Relaxed structures: In0.75Ga0.25As/In0.5Al0.5As0.0625P0.9375 on InP(001)

Each layer is strained to the substrate's lattice, and an alloy is one quasirandom cell.

A superlattice of the two layers (Al12As26Ga5In31P22), relaxed in r2SCAN:
96
Lattice="8.3226 0 0 0 8.3226 0 0 0 34.5827" pbc="T T T"
In 0.026 0.023 0.742
In 4.134 0.021 0.705
In 0.009 4.153 0.785
Ga 4.149 4.156 0.754
As 6.123 4.147 2.206
As 2.197 4.179 2.243
As 6.221 0.018 2.251
As 2.102 8.311 2.317
In 2.148 2.102 3.824
In 6.174 2.093 3.813
In 6.178 6.234 3.785
In 2.148 6.225 3.878
As 8.317 2.091 5.275
As 8.29 6.238 5.309
As 4.166 2.081 5.49
As 4.203 6.246 5.521
In 8.29 4.146 6.848
Ga 4.181 0.021 6.871
In 8.29 0.022 6.852
Ga 4.184 4.145 6.863
As 2.173 4.162 8.249
As 2.179 0.001 8.272
As 6.13 0.098 8.372
As 6.141 4.068 8.351
In 2.129 2.093 9.828
Ga 6.174 2.097 9.828
In 2.144 6.23 9.825
In 6.184 6.232 9.829
As 8.216 2.076 11.21
As 0.004 6.249 11.301
As 4.253 2.161 11.376
As 4.163 6.159 11.467
In 8.294 0.024 12.842
Ga 4.183 4.141 12.845
In 8.306 4.139 12.822
In 4.186 0.02 12.904
As 2.184 4.13 14.27
As 6.143 4.166 14.308
As 2.062 0.015 14.408
As 6.259 8.309 14.47
In 2.119 2.115 15.938
In 6.21 2.13 15.935
In 2.118 6.194 15.896
In 6.21 6.181 15.975
As 0 2.204 17.45
As 0.03 6.108 17.469
As 4.169 2.083 17.559
As 4.136 6.226 17.576
Al 4.19 0.005 18.889
In 8.311 0.005 18.872
Al 0.02 4.143 18.921
Al 4.148 4.143 18.915
P 6.241 4.164 20.118
P 2.087 4.065 20.202
P 6.137 8.313 20.23
As 2.196 0.09 20.313
In 6.204 2.115 21.641
Al 2.111 2.158 21.653
In 2.114 6.165 21.684
In 6.202 6.2 21.659
P 0.108 2.091 22.941
P 4.046 2.205 23.058
P 8.315 6.238 23.075
P 4.165 6.129 23.192
In 0.045 0.043 24.466
In 4.123 0.042 24.47
In 0.036 4.124 24.479
Al 4.133 4.128 24.478
P 6.135 4.041 25.771
P 6.246 0.11 25.881
P 2.198 4.157 25.893
P 2.083 -0.001 26.004
Al 2.115 2.108 27.178
Al 6.212 2.113 27.157
Al 2.116 6.209 27.189
In 6.209 6.2 27.165
P 8.321 2.197 28.349
P 4.17 2.084 28.466
P 0.107 6.129 28.468
P 4.055 6.236 28.584
In 0.007 0.037 29.756
Al 4.172 0.032 29.761
Al 0.031 4.124 29.756
Al 4.135 4.125 29.775
P 6.247 4.157 30.941
P 6.137 0.003 31.077
P 2.078 4.038 31.062
As 2.198 0.118 31.21
In 6.211 2.129 32.49
In 2.102 6.154 32.512
In 6.208 6.194 32.478
Al 2.103 2.175 32.557
P 0.088 2.106 33.838
P 4.067 2.219 33.928
P 8.309 6.233 33.909
P 4.164 6.12 33.996
